Relaxed crystal structures

MgAl2O4 (Cmmm), relaxed in r2SCAN:
{"group": "Cmmm", "cell": {"a": 5.628, "b": 8.578, "c": 2.963}, "sites": [["Mg", "2a", 0, 0, 0], ["Al", "4j", 0, 0.3507, 0.5], ["O", "4h", 0.2717, 0, 0.5], ["O", "4i", 0, 0.2429, 0]]}

MgAl2O4 (Pmn21), relaxed in r2SCAN:
{"group": "Pmn2_1", "cell": {"a": 6.012, "b": 5.64, "c": 5.006}, "sites": [["Mg", "2a", 0, 0.8412, 0], ["Al", "4b", 0.2478, 0.3459, 0.0063], ["O", "4b", 0.2288, 0.627, 0.8555], ["O", "2a", 0, 0.1822, 0.9404], ["O", "2a", 0, 0.7839, 0.3898]]}

MgAl2O4 (C2/m), relaxed in r2SCAN:
{"group": "C2/m", "cell": {"a": 5.211, "b": 9.055, "c": 7.8, "beta": 109.51}, "sites": [["Mg", "4i", 0.8461, 0, 0.1202], ["Al", "8j", 0.9322, 0.3332, 0.2749], ["O", "4i", 0.2514, 0, 0.1572], ["O", "8j", 0.7135, 0.1796, 0.1957], ["O", "4h", 0, 0.3484, 0.5]]}
